Relaxed structures: Pmc21 AlGaN2(100) [wurtzite (11-20)] on P21/c LaTaO4(001)

3 cells of AlGaN2(100) on 2 of LaTaO4(001), with [010] along [010]; the film is strained by +2.3% and −0.2% in the plane and −0.6% along its normal. The learned potential PET-MAD placed the film on the substrate, for up to three pairs of terminations. DFT then relaxed up to 6 Å on each side of the interface, with the rest of the substrate held and the rest of the film rigid, and the same atoms of each slab alone.

The interface (36 Al, 36 Ga, 20 La, 72 N, 80 O and 20 Ta atoms), relaxed in r2SCAN+rVV10:
264
Lattice="5.5612 0 0 0 15.2348 0 0 0 50.4" pbc="T T F"
O 4.674 6.213 6.817
O 4.674 13.83 6.817
La 1.226 5.047 7.196
La 1.226 12.664 7.196
O 2.657 2.759 7.378
O 2.657 10.376 7.378
O 0.158 3.07 7.677
O 0.158 10.687 7.677
O 2.252 7.516 7.755
O 2.252 15.133 7.755
Ta 1.396 1.602 8.111
Ta 1.396 9.219 8.111
Ta 4.119 6.748 8.493
Ta 4.119 14.365 8.493
O 5.136 0.768 8.618
O 5.136 8.386 8.618
O 2.813 5.225 8.883
O 2.813 12.843 8.883
O 5.516 5.518 9.138
O 5.516 13.135 9.138
La 4.088 3.267 9.368
La 4.088 10.884 9.368
O 1.989 1.871 9.849
O 1.989 9.489 9.849
O 3.739 7.113 10.633
O 3.739 14.73 10.633
La 1.544 5.932 10.935
La 1.544 13.55 10.935
O 0.052 3.439 11.222
O 0.052 11.057 11.222
O 2.677 3.899 11.487
O 2.677 11.516 11.487
O 0.508 0.638 11.817
Ta 1.48 2.319 11.802
O 0.508 8.255 11.817
Ta 1.48 9.936 11.802
O 3.252 1.579 12.425
O 3.252 9.197 12.425
Ta 4.26 7.521 12.495
Ta 4.26 15.139 12.495
O 5.469 5.933 12.739
O 5.469 13.55 12.739
O 2.836 6.33 12.978
O 2.836 13.948 12.978
La 4.29 3.959 13.29
La 4.29 11.577 13.29
O 0.921 2.684 13.627
O 0.921 10.301 13.627
O 4.64 0.298 14.421
O 4.64 7.916 14.421
La 1.271 6.64 14.758
La 1.271 14.258 14.758
O 2.725 4.269 15.07
O 2.725 11.887 15.07
O 0.092 4.666 15.309
O 0.092 12.284 15.309
O 2.31 1.403 15.623
Ta 1.301 3.078 15.553
O 2.31 9.02 15.623
Ta 1.301 10.696 15.553
O 5.09 2.352 16.247
O 5.09 9.969 16.247
Ta 4.082 0.676 16.317
Ta 4.082 8.294 16.317
O 2.873 6.706 16.561
O 2.873 14.323 16.561
O 5.506 7.103 16.8
O 5.506 14.72 16.8
La 4.052 4.732 17.112
La 4.052 12.349 17.112
O 1.86 3.456 17.45
O 1.86 11.074 17.45
O 3.702 1.071 18.243
O 3.702 8.688 18.243
La 1.509 7.413 18.581
La 1.509 15.03 18.581
O 0.056 5.042 18.892
O 0.056 12.659 18.892
O 2.689 5.439 19.132
O 2.689 13.056 19.132
O 0.471 2.175 19.446
Ta 1.479 3.851 19.375
O 0.471 9.793 19.446
Ta 1.479 11.468 19.375
O 3.281 3.133 19.941
O 3.304 10.774 19.989
Ta 4.23 9.066 20.126
Ta 4.26 1.48 20.167
O 5.436 7.456 20.4
O 5.486 15.124 20.526
O 2.793 7.934 20.645
O 2.871 0.265 20.706
La 4.353 5.401 20.883
La 4.289 13.114 20.975
O 0.991 4.243 21.246
O 0.936 11.928 21.222
O 4.525 2.182 22.047
O 4.738 9.49 22.033
La 1.173 8.114 22.425
O 2.343 10.336 22.512
La 1.247 0.298 22.564
O 2.817 5.712 22.633
O 2.745 13.348 22.965
O 0.156 13.524 23.036
O 0.028 5.883 23.073
Ta 1.393 11.917 23.125
O 2.142 2.777 23.231
Ta 1.483 4.627 23.236
O 2.922 8.234 23.831
Ta 3.91 9.836 23.792
O 4.969 0.55 23.903
Ta 3.875 2.047 23.903
O 5.354 11.234 23.894
O 5.219 8.587 24.705
O 2.658 0.672 24.797
O 4.889 3.318 24.794
O 2.719 11.116 24.783
La 4.047 6.419 24.865
La 4.056 13.808 24.894
O 2.004 5.191 24.983
Al 1.828 1.043 26.427
Al 0.353 8.763 26.431
N 0.164 0.176 26.511
N 1.777 2.837 26.516
Al 0.098 3.562 26.498
N 1.942 7.81 26.465
Al 2.016 11.239 26.505
N 2.175 13.1 26.492
N 5.466 5.405 26.557
Al 1.611 6.019 26.636
N 0.34 10.573 26.584
Al 0.638 13.803 27.091
N 4.794 8.041 27.925
Ga 2.902 8.57 27.938
N 2.863 0.397 27.983
Ga 4.74 0.981 27.979
N 4.697 2.917 27.999
Ga 2.807 3.478 27.964
N 2.76 5.443 28.027
N 2.957 10.558 28
Ga 4.838 11.073 28.026
Ga 4.62 6.077 28.104
N 4.878 13.056 28.116
Ga 3.069 13.701 28.129
N 0.159 0.315 29.593
Al 1.948 0.989 29.573
N 1.872 2.869 29.602
Al 0.077 3.504 29.569
N 0.105 5.408 29.609
Al 1.905 6.05 29.604
N 1.925 7.949 29.569
Al 0.129 8.582 29.552
N 0.202 10.473 29.635
Al 1.995 11.092 29.569
N 1.949 13.02 29.589
Al 0.155 13.662 29.724
N 2.863 0.39 31.141
N 4.745 2.932 31.148
Ga 2.863 3.51 31.139
N 4.766 8.009 31.132
Ga 2.881 8.581 31.136
Ga 4.742 0.981 31.151
N 2.842 5.473 31.152
Ga 4.721 6.048 31.172
N 2.876 10.55 31.154
Ga 4.753 11.09 31.158
N 4.758 13.064 31.188
Ga 2.897 13.671 31.179
N 0.158 0.316 32.715
Al 1.947 0.968 32.715
N 1.907 2.868 32.714
Al 0.109 3.498 32.714
N 0.158 5.394 32.715
Al 1.947 6.046 32.715
N 1.907 7.946 32.714
Al 0.109 8.576 32.714
N 0.158 10.472 32.715
Al 1.947 11.125 32.715
N 1.907 13.024 32.714
Al 0.109 13.654 32.714
N 2.855 0.394 34.277
Ga 4.736 0.955 34.277
N 4.757 2.919 34.276
Ga 2.879 3.505 34.276
N 2.855 5.472 34.277
Ga 4.736 6.034 34.277
N 4.757 7.997 34.276
Ga 2.879 8.584 34.276
N 2.855 10.551 34.277
Ga 4.736 11.112 34.277
N 4.757 13.075 34.276
Ga 2.879 13.662 34.276
N 0.158 0.316 35.839
Al 1.947 0.968 35.838
N 1.907 2.868 35.837
Al 0.109 3.498 35.838
N 0.158 5.394 35.839
Al 1.947 6.046 35.838
N 1.907 7.946 35.837
Al 0.109 8.576 35.838
N 0.158 10.472 35.839
Al 1.947 11.125 35.838
N 1.907 13.024 35.837
Al 0.109 13.654 35.838
N 2.855 0.394 37.4
Ga 4.736 0.955 37.4
N 4.757 2.919 37.399
Ga 2.879 3.505 37.399
N 2.855 5.472 37.4
Ga 4.736 6.034 37.4
N 4.757 7.997 37.399
Ga 2.879 8.584 37.399
N 2.855 10.551 37.4
Ga 4.736 11.112 37.4
N 4.757 13.075 37.399
Ga 2.879 13.662 37.399
N 0.153 0.319 38.959
Al 1.943 0.966 38.957
N 1.899 2.862 38.957
Al 0.109 3.501 38.955
N 0.153 5.397 38.959
Al 1.943 6.044 38.957
N 1.899 7.94 38.957
Al 0.109 8.579 38.955
N 0.153 10.476 38.959
Al 1.943 11.122 38.957
N 1.899 13.018 38.957
Al 0.109 13.658 38.955
N 2.844 0.392 40.52
Ga 4.729 0.962 40.495
N 4.768 2.929 40.519
Ga 2.883 3.502 40.494
N 2.844 5.47 40.52
Ga 4.729 6.04 40.495
N 4.768 8.007 40.519
Ga 2.883 8.58 40.494
N 2.844 10.548 40.52
Ga 4.729 11.119 40.495
N 4.768 13.085 40.519
Ga 2.883 13.659 40.494
N 0.149 0.315 42.093
Al 1.923 0.961 42.117
N 1.901 2.854 42.091
Al 0.129 3.501 42.115
N 0.149 5.393 42.093
Al 1.923 6.04 42.117
N 1.901 7.932 42.091
Al 0.129 8.579 42.115
N 0.149 10.471 42.093
Al 1.923 11.118 42.117
N 1.901 13.01 42.091
Al 0.129 13.657 42.115
Ga 4.55 1.077 43.415
Ga 3.061 3.616 43.414
Ga 4.55 6.156 43.415
Ga 3.061 8.695 43.414
Ga 4.55 11.234 43.415
Ga 3.061 13.773 43.414
N 2.859 0.349 43.597
N 4.751 2.888 43.595
N 2.859 5.428 43.597
N 4.751 7.966 43.595
N 2.859 10.506 43.597
N 4.751 13.044 43.595

The strained slab of Pmc21 AlGaN2(100) [wurtzite (11-20)] alone (36 Al, 36 Ga and 72 N atoms), relaxed in r2SCAN+rVV10:
144
Lattice="5.5612 0 0 0 15.2348 0 0 0 30.24" pbc="T T F"
N 0.158 0.288 6.56
N 1.908 2.828 6.56
N 0.158 5.367 6.56
N 1.908 7.906 6.56
N 0.158 10.445 6.56
N 1.908 12.984 6.56
Al 1.765 1.064 6.768
Al 0.3 3.603 6.768
Al 1.766 6.143 6.768
Al 0.3 8.682 6.768
Al 1.766 11.221 6.768
Al 0.3 13.76 6.768
N 2.866 0.381 8.107
Ga 4.728 0.958 8.054
N 4.761 2.92 8.106
Ga 2.899 3.497 8.054
N 2.866 5.459 8.107
Ga 4.728 6.036 8.054
N 4.761 7.998 8.106
Ga 2.899 8.575 8.054
N 2.866 10.537 8.107
Ga 4.728 11.114 8.055
N 4.761 13.076 8.106
Ga 2.899 13.653 8.054
N 0.151 0.326 9.667
Al 1.948 0.966 9.689
N 1.914 2.865 9.666
Al 0.118 3.505 9.689
N 0.151 5.404 9.667
Al 1.948 6.044 9.689
N 1.914 7.943 9.666
Al 0.118 8.583 9.689
N 0.151 10.482 9.667
Al 1.948 11.123 9.69
N 1.914 13.022 9.666
Al 0.118 13.661 9.689
N 2.866 0.39 11.235
Ga 4.743 0.963 11.227
N 4.76 2.926 11.233
Ga 2.883 3.506 11.225
N 2.866 5.468 11.235
Ga 4.743 6.041 11.227
N 4.76 8.004 11.233
Ga 2.883 8.584 11.225
N 2.866 10.547 11.235
Ga 4.743 11.12 11.227
N 4.759 13.082 11.233
Ga 2.883 13.663 11.225
N 0.16 0.318 12.79
Al 1.949 0.971 12.79
N 1.909 2.87 12.789
Al 0.111 3.5 12.79
N 0.16 5.396 12.79
Al 1.949 6.049 12.79
N 1.909 7.949 12.789
Al 0.111 8.579 12.79
N 0.16 10.475 12.79
Al 1.949 11.127 12.79
N 1.909 13.027 12.789
Al 0.111 13.657 12.79
N 2.857 0.397 14.352
Ga 4.738 0.958 14.352
N 4.758 2.921 14.351
Ga 2.881 3.508 14.351
N 2.857 5.475 14.352
Ga 4.738 6.036 14.352
N 4.758 7.999 14.351
Ga 2.881 8.586 14.351
N 2.857 10.553 14.352
Ga 4.738 11.114 14.352
N 4.758 13.078 14.351
Ga 2.881 13.664 14.351
N 0.16 0.318 15.914
Al 1.949 0.971 15.914
N 1.909 2.87 15.913
Al 0.111 3.5 15.913
N 0.16 5.396 15.914
Al 1.949 6.049 15.914
N 1.909 7.949 15.913
Al 0.111 8.579 15.913
N 0.16 10.475 15.914
Al 1.949 11.127 15.914
N 1.909 13.027 15.913
Al 0.111 13.657 15.913
N 2.857 0.397 17.476
Ga 4.738 0.958 17.476
N 4.758 2.921 17.475
Ga 2.881 3.508 17.475
N 2.857 5.475 17.476
Ga 4.738 6.036 17.476
N 4.758 7.999 17.475
Ga 2.881 8.586 17.475
N 2.857 10.553 17.476
Ga 4.738 11.114 17.476
N 4.758 13.078 17.475
Ga 2.881 13.664 17.475
N 0.155 0.322 19.034
Al 1.945 0.968 19.033
N 1.901 2.864 19.032
Al 0.111 3.504 19.031
N 0.155 5.4 19.034
Al 1.945 6.047 19.033
N 1.901 7.942 19.032
Al 0.111 8.582 19.031
N 0.155 10.478 19.034
Al 1.945 11.125 19.033
N 1.901 13.021 19.032
Al 0.111 13.66 19.031
N 2.846 0.394 20.596
Ga 4.731 0.965 20.57
N 4.77 2.931 20.595
Ga 2.885 3.505 20.569
N 2.846 5.472 20.596
Ga 4.731 6.043 20.57
N 4.77 8.009 20.595
Ga 2.885 8.583 20.569
N 2.846 10.551 20.596
Ga 4.731 11.121 20.57
N 4.77 13.088 20.595
Ga 2.885 13.661 20.569
N 0.151 0.317 22.168
Al 1.925 0.964 22.192
N 1.903 2.857 22.166
Al 0.13 3.503 22.19
N 0.151 5.395 22.168
Al 1.925 6.042 22.192
N 1.903 7.935 22.166
Al 0.13 8.582 22.19
N 0.151 10.474 22.168
Al 1.925 11.12 22.192
N 1.903 13.013 22.166
Al 0.13 13.66 22.19
Ga 4.551 1.08 23.491
Ga 3.063 3.619 23.49
Ga 4.551 6.158 23.491
Ga 3.063 8.697 23.49
Ga 4.551 11.237 23.491
Ga 3.063 13.776 23.49
N 2.861 0.352 23.672
N 4.753 2.891 23.671
N 2.861 5.43 23.672
N 4.753 7.969 23.671
N 2.861 10.509 23.672
N 4.753 13.047 23.671

The interface (36 Al, 36 Ga, 20 La, 72 N, 80 O and 20 Ta atoms), relaxed in r2SCAN+rVV10:
264
Lattice="5.5612 0 0 0 15.2348 0 0 0 50.4" pbc="T T F"
O 4.674 6.213 6.758
O 4.674 13.83 6.758
La 1.226 5.047 7.136
La 1.226 12.664 7.136
O 2.657 2.759 7.318
O 2.657 10.376 7.318
O 0.158 3.07 7.617
O 0.158 10.687 7.617
O 2.252 7.516 7.695
O 2.252 15.133 7.695
Ta 1.396 1.602 8.051
Ta 1.396 9.219 8.051
Ta 4.119 6.748 8.434
Ta 4.119 14.365 8.434
O 5.136 0.768 8.559
O 5.136 8.386 8.559
O 2.813 5.225 8.824
O 2.813 12.843 8.824
O 5.516 5.518 9.079
O 5.516 13.135 9.079
La 4.088 3.267 9.309
La 4.088 10.884 9.309
O 1.989 1.871 9.79
O 1.989 9.489 9.79
O 3.739 7.113 10.574
O 3.739 14.73 10.574
La 1.544 5.932 10.876
La 1.544 13.55 10.876
O 0.052 3.439 11.163
O 0.052 11.057 11.163
O 2.677 3.899 11.427
O 2.677 11.516 11.427
Ta 1.48 2.319 11.742
Ta 1.48 9.936 11.742
O 0.508 0.638 11.757
O 0.508 8.255 11.757
O 3.252 1.579 12.366
Ta 4.26 7.521 12.436
O 3.252 9.197 12.366
Ta 4.26 15.139 12.436
O 5.469 5.933 12.68
O 5.469 13.55 12.68
O 2.836 6.33 12.919
O 2.836 13.948 12.919
La 4.29 3.959 13.23
La 4.29 11.577 13.23
O 0.921 2.684 13.568
O 0.921 10.301 13.568
O 4.64 0.298 14.362
O 4.64 7.916 14.362
La 1.271 6.64 14.699
La 1.271 14.258 14.699
O 2.725 4.269 15.011
O 2.725 11.887 15.011
O 0.092 4.666 15.25
O 0.092 12.284 15.25
Ta 1.301 3.078 15.494
Ta 1.301 10.696 15.494
O 2.31 1.403 15.564
O 2.31 9.02 15.564
O 5.09 2.352 16.188
O 5.09 9.969 16.188
Ta 4.082 0.676 16.258
Ta 4.082 8.294 16.258
O 2.873 6.706 16.502
O 2.873 14.323 16.502
O 5.506 7.103 16.741
O 5.506 14.72 16.741
La 4.052 4.732 17.053
La 4.052 12.349 17.053
O 1.86 3.456 17.39
O 1.86 11.074 17.39
O 3.702 1.071 18.184
O 3.702 8.688 18.184
La 1.509 7.413 18.521
La 1.509 15.03 18.521
O 0.056 5.042 18.833
O 0.056 12.659 18.833
O 2.689 5.439 19.072
O 2.689 13.056 19.072
Ta 1.479 3.851 19.316
Ta 1.479 11.468 19.316
O 0.471 2.175 19.386
O 0.471 9.793 19.386
O 3.28 3.126 19.925
O 3.305 10.777 19.926
Ta 4.258 1.464 20.085
Ta 4.229 9.068 20.066
O 5.436 7.464 20.341
O 5.483 15.113 20.438
O 2.866 0.262 20.634
O 2.793 7.939 20.585
La 4.346 5.42 20.833
La 4.288 13.116 20.909
O 0.971 4.238 21.185
O 0.932 11.936 21.164
O 4.584 2.076 22
O 4.727 9.497 21.982
La 1.178 8.122 22.384
O 2.344 10.348 22.449
La 1.237 0.359 22.497
O 2.78 5.764 22.563
O 2.736 13.39 22.889
O 0.014 5.92 23.004
O 0.142 13.566 22.986
Ta 1.399 11.935 23.067
O 2.212 2.826 23.171
Ta 1.468 4.641 23.191
Ta 3.91 9.859 23.734
Ta 3.958 2.081 23.839
O 2.87 8.293 23.882
O 5.378 11.254 23.862
O 5.137 0.652 24.043
O 4.949 3.453 24.619
O 5.239 8.598 24.597
O 2.71 0.695 24.674
O 2.737 11.214 24.674
La 4.052 6.434 24.79
La 4.05 13.862 24.792
O 2.001 5.207 24.912
Ga 1.875 1.074 26.481
Ga 0.158 3.602 26.527
Ga 0.359 8.791 26.48
Ga 2.035 11.248 26.544
N 0.151 0.258 26.626
N 1.907 2.92 26.568
N 5.452 5.483 26.603
N 2.038 7.91 26.557
N 0.275 10.648 26.633
N 2.244 13.156 26.552
Ga 1.653 6.088 26.71
Ga 0.583 13.777 27.051
N 2.983 0.359 28.024
Al 4.761 0.996 28.05
N 4.674 2.877 28.017
Al 2.872 3.508 28.019
N 4.75 7.99 27.977
Al 2.955 8.596 28.012
N 3.048 10.503 28.029
N 2.877 5.41 28.067
Al 4.652 6.093 28.13
Al 4.844 11.114 28.079
N 4.807 13.017 28.144
Al 3.066 13.721 28.142
Ga 2.001 1.016 29.611
N 1.997 2.966 29.642
Ga 0.112 3.533 29.601
N 2.037 8.045 29.628
Ga 0.152 8.608 29.596
Ga 2.028 11.125 29.608
N 2.061 13.114 29.642
N 0.118 0.428 29.657
N 0.068 5.502 29.65
Ga 1.951 6.083 29.654
N 0.152 10.568 29.675
Ga 0.186 13.712 29.75
N 2.977 0.355 31.185
Al 4.764 1.019 31.2
N 4.712 2.907 31.188
Al 2.916 3.54 31.187
N 2.958 5.436 31.195
Al 4.75 6.081 31.209
N 4.729 7.977 31.18
Al 2.935 8.614 31.188
N 2.986 10.513 31.192
Al 4.778 11.137 31.2
N 4.726 13.039 31.222
Al 2.944 13.696 31.214
N 0.118 0.433 32.757
Ga 2 0.994 32.757
N 2.02 2.958 32.756
Ga 0.142 3.544 32.756
N 0.118 5.511 32.757
Ga 2 6.072 32.757
N 2.02 8.036 32.756
Ga 0.142 8.623 32.756
N 0.118 10.589 32.757
Ga 2 11.151 32.757
N 2.02 13.114 32.756
Ga 0.142 13.701 32.756
N 2.982 0.354 34.319
Al 4.771 1.007 34.319
N 4.732 2.907 34.318
Al 2.933 3.537 34.318
N 2.982 5.433 34.319
Al 4.771 6.085 34.319
N 4.732 7.985 34.318
Al 2.933 8.615 34.318
N 2.982 10.511 34.319
Al 4.771 11.164 34.319
N 4.732 13.063 34.318
Al 2.933 13.693 34.318
N 0.118 0.433 35.881
Ga 2 0.994 35.88
N 2.02 2.958 35.88
Ga 0.142 3.544 35.88
N 0.118 5.511 35.881
Ga 2 6.072 35.88
N 2.02 8.036 35.88
Ga 0.142 8.623 35.88
N 0.118 10.589 35.881
Ga 2 11.151 35.88
N 2.02 13.114 35.88
Ga 0.142 13.701 35.88
N 2.982 0.354 37.442
Al 4.771 1.007 37.442
N 4.732 2.907 37.441
Al 2.933 3.537 37.442
N 2.982 5.433 37.442
Al 4.771 6.085 37.442
N 4.732 7.985 37.441
Al 2.933 8.615 37.442
N 2.982 10.511 37.442
Al 4.771 11.164 37.442
N 4.732 13.063 37.441
Al 2.933 13.693 37.442
N 0.125 0.427 38.998
Ga 2.002 0.998 39.001
N 2.022 2.962 38.998
Ga 0.146 3.54 39.002
N 0.125 5.505 38.998
Ga 2.002 6.076 39.001
N 2.022 8.04 38.998
Ga 0.146 8.619 39.002
N 0.125 10.583 38.998
Ga 2.002 11.154 39.001
N 2.022 13.119 38.998
Ga 0.146 13.697 39.002
Al 4.769 1.004 40.538
Al 2.941 3.543 40.538
Al 4.769 6.082 40.538
Al 2.941 8.621 40.538
Al 4.769 11.16 40.538
Al 2.941 13.699 40.538
N 2.971 0.364 40.564
N 4.737 2.904 40.564
N 2.971 5.442 40.564
N 4.737 7.982 40.564
N 2.971 10.521 40.564
N 4.737 13.06 40.564
N 0.127 0.416 42.124
N 2.019 2.955 42.123
N 0.127 5.494 42.124
N 2.019 8.033 42.123
N 0.127 10.572 42.124
N 2.019 13.111 42.123
Ga 1.987 0.995 42.175
Ga 0.16 3.533 42.176
Ga 1.987 6.073 42.175
Ga 0.16 8.612 42.176
Ga 1.987 11.151 42.175
Ga 0.16 13.69 42.176
Al 4.584 1.101 43.453
Al 3.122 3.64 43.452
Al 4.584 6.18 43.453
Al 3.122 8.719 43.452
Al 4.584 11.258 43.453
Al 3.122 13.797 43.452
N 2.979 0.323 43.665
N 4.726 2.862 43.664
N 2.979 5.402 43.665
N 4.726 7.94 43.664
N 2.979 10.48 43.665
N 4.726 13.019 43.664

The strained slab of Pmc21 AlGaN2(100) [wurtzite (11-20)] alone (36 Al, 36 Ga and 72 N atoms), relaxed in r2SCAN+rVV10:
144
Lattice="5.5612 0 0 0 15.2348 0 0 0 30.24" pbc="T T F"
N 0.141 0.379 6.568
N 2.015 2.918 6.568
N 0.141 5.457 6.568
N 2.015 7.996 6.568
N 0.141 10.535 6.568
N 2.016 13.074 6.568
Ga 1.835 1.103 6.734
Ga 0.322 3.642 6.734
Ga 1.835 6.181 6.734
Ga 0.321 8.721 6.734
Ga 1.835 11.26 6.734
Ga 0.322 13.799 6.734
Al 4.763 0.991 8.043
Al 2.955 3.53 8.044
Al 4.762 6.069 8.043
Al 2.954 8.608 8.044
Al 4.762 11.147 8.043
Al 2.955 13.686 8.044
N 2.989 0.342 8.073
N 4.729 2.881 8.073
N 2.988 5.42 8.073
N 4.728 7.96 8.073
N 2.988 10.498 8.073
N 4.729 13.038 8.073
N 0.119 0.425 9.649
N 2.036 2.963 9.649
N 0.119 5.503 9.649
N 2.036 8.041 9.649
N 0.119 10.581 9.649
N 2.036 13.12 9.649
Ga 2.001 0.999 9.66
Ga 0.154 3.539 9.66
Ga 2.001 6.077 9.66
Ga 0.154 8.617 9.66
Ga 2.001 11.155 9.66
Ga 0.154 13.695 9.66
N 2.985 0.353 11.206
Al 4.775 1 11.203
N 4.731 2.895 11.207
Al 2.941 3.535 11.204
N 2.985 5.431 11.206
Al 4.775 6.078 11.203
N 4.731 7.973 11.207
Al 2.94 8.613 11.204
N 2.985 10.509 11.206
Al 4.775 11.156 11.203
N 4.731 13.052 11.207
Al 2.94 13.691 11.204
N 0.126 0.43 12.765
Ga 2.007 0.992 12.765
N 2.027 2.955 12.764
Ga 0.149 3.542 12.764
N 0.126 5.509 12.765
Ga 2.007 6.07 12.765
N 2.027 8.033 12.764
Ga 0.149 8.62 12.764
N 0.126 10.587 12.765
Ga 2.007 11.148 12.765
N 2.027 13.112 12.764
Ga 0.149 13.698 12.764
N 2.99 0.352 14.327
Al 4.779 1.005 14.327
N 4.739 2.904 14.326
Al 2.941 3.534 14.326
N 2.99 5.43 14.327
Al 4.779 6.083 14.327
N 4.739 7.982 14.326
Al 2.941 8.612 14.326
N 2.99 10.509 14.327
Al 4.779 11.161 14.327
N 4.739 13.061 14.326
Al 2.941 13.691 14.326
N 0.126 0.43 15.889
Ga 2.007 0.992 15.889
N 2.027 2.955 15.888
Ga 0.149 3.542 15.888
N 0.126 5.509 15.889
Ga 2.007 6.07 15.889
N 2.027 8.033 15.888
Ga 0.149 8.62 15.888
N 0.126 10.587 15.889
Ga 2.007 11.148 15.889
N 2.027 13.112 15.888
Ga 0.149 13.698 15.888
N 4.739 2.904 17.449
Al 2.941 3.534 17.45
N 4.739 7.982 17.449
Al 2.941 8.612 17.45
N 4.739 13.061 17.449
Al 2.941 13.691 17.45
N 2.99 0.352 17.45
Al 4.779 1.005 17.45
N 2.99 5.43 17.45
Al 4.779 6.083 17.45
N 2.99 10.509 17.45
Al 4.779 11.161 17.45
N 0.132 0.424 19.006
Ga 2.009 0.995 19.009
N 2.029 2.96 19.006
Ga 0.153 3.538 19.01
N 0.132 5.502 19.006
Ga 2.009 6.074 19.009
N 2.029 8.038 19.006
Ga 0.153 8.616 19.01
N 0.132 10.581 19.006
Ga 2.009 11.152 19.009
N 2.029 13.116 19.006
Ga 0.153 13.694 19.01
Al 4.776 1.001 20.546
Al 2.948 3.54 20.546
Al 4.776 6.08 20.546
Al 2.948 8.618 20.546
Al 4.776 11.158 20.546
Al 2.948 13.697 20.546
N 2.979 0.362 20.572
N 4.744 2.901 20.573
N 2.979 5.44 20.572
N 4.744 7.98 20.573
N 2.979 10.518 20.572
N 4.744 13.058 20.573
N 0.135 0.413 22.132
N 2.026 2.953 22.131
N 0.135 5.492 22.132
N 2.026 8.031 22.131
N 0.135 10.57 22.132
N 2.026 13.109 22.131
Ga 1.994 0.992 22.183
Ga 0.167 3.531 22.184
Ga 1.994 6.07 22.183
Ga 0.167 8.609 22.184
Ga 1.994 11.149 22.183
Ga 0.167 13.688 22.184
Al 4.591 1.099 23.461
Al 3.13 3.638 23.46
Al 4.591 6.177 23.461
Al 3.13 8.716 23.46
Al 4.591 11.255 23.461
Al 3.13 13.794 23.46
N 2.987 0.321 23.673
N 4.734 2.86 23.672
N 2.987 5.399 23.673
N 4.734 7.938 23.672
N 2.987 10.477 23.673
N 4.734 13.016 23.672
